Relaxed surfaces of AlTaO4 (P2/c)

Miller indices refer to the conventional cell with roughly a = 4.5 Å, b = 5.5 Å, c = 4.9 Å, beta = 90.5°. A slab's termination, or an adsorbate's site, needn't be the most stable one. Unless it was free, the lattice is the bulk crystal's, which may come from another functional.

A (001) slab (6 Al, 24 O and 6 Ta atoms), relaxed in r2SCAN+rVV10:
36
Lattice="4.5159 0 0 0 5.4402 0 0 0 28.8132" pbc="T T F"
O 1.066 0.371 7.503
O 0.908 3.169 7.59
Ta 1.92 1.769 8.311
Al 0.066 4.564 8.403
O 3.479 0.601 9.049
O 3.2 3.382 9.037
O 1.137 1.983 9.998
O 0.944 4.77 9.995
Al 4.419 0.79 10.712
Ta 2.302 3.682 10.752
O 3.297 2.052 11.527
O 3.488 4.842 11.634
O 0.995 0.595 12.332
O 1.224 3.349 12.393
Ta 2.25 1.704 13.197
Al 0.053 4.596 13.196
O 3.376 3.359 13.973
O 3.553 0.597 14.055
O 1.268 2.081 14.84
O 1.092 4.844 14.758
Al 0.076 0.845 15.617
Ta 2.395 3.736 15.616
O 3.421 2.091 16.42
O 3.649 4.845 16.482
O 1.157 0.598 17.179
O 1.348 3.388 17.286
Ta 2.342 1.759 18.061
Al 0.226 4.65 18.101
O 3.7 0.67 18.819
O 3.508 3.458 18.815
O 1.445 2.058 19.776
O 1.165 4.839 19.764
Al 0.063 0.876 20.41
Ta 2.725 3.671 20.502
O 3.736 2.272 21.224
O 3.579 5.069 21.31

A (001) slab (10 Al, 40 O and 10 Ta atoms), relaxed in r2SCAN+rVV10 with the first 24 atoms held:
60
Lattice="4.5159 0 0 0 5.4402 0 0 0 38.5545" pbc="T T F"
O 1.276 2.078 14.835
O 1.083 4.843 14.756
Al 0.097 0.84 15.624
Ta 2.355 3.723 15.624
O 3.433 2.078 16.414
O 3.626 4.843 16.493
O 1.147 0.597 17.191
O 1.34 3.362 17.27
Ta 2.419 1.717 18.06
Al 0.161 4.6 18.06
O 3.498 3.362 18.849
O 3.691 0.597 18.928
O 1.211 4.843 19.627
O 1.405 2.078 19.705
Al 0.225 0.84 20.495
Ta 2.483 3.723 20.495
O 3.562 2.078 21.284
O 3.755 4.843 21.363
O 1.276 0.597 22.062
O 1.469 3.362 22.141
Ta 2.548 1.717 22.93
Al 0.29 4.6 22.93
O 3.627 3.362 23.72
O 3.82 0.597 23.799
O 1.067 0.381 7.501
O 0.906 3.179 7.588
Ta 1.921 1.781 8.308
Al 0.064 4.576 8.4
O 3.48 0.613 9.047
O 3.197 3.395 9.035
O 1.139 1.993 9.997
O 0.942 4.781 9.992
Al 4.423 0.8 10.711
Ta 2.297 3.693 10.752
O 3.302 2.064 11.522
O 3.486 4.854 11.632
O 0.998 0.604 12.334
O 1.223 3.357 12.39
Ta 2.267 1.71 13.19
Al 0.044 4.599 13.194
O 3.369 3.363 13.977
O 3.556 0.6 14.059
O 1.346 4.841 24.496
O 1.533 2.077 24.577
Al 0.342 0.841 25.361
Ta 2.635 3.73 25.364
O 3.68 2.084 26.164
O 3.904 4.836 26.221
O 1.417 0.586 26.922
O 1.601 3.377 27.033
Ta 2.605 1.747 27.803
Al 0.48 4.64 27.844
O 3.96 0.659 28.562
O 3.763 3.447 28.558
O 1.705 2.045 29.519
O 1.422 4.827 29.508
Al 0.323 0.864 30.154
Ta 2.982 3.659 30.246
O 3.997 2.261 30.966
O 3.836 5.059 31.053
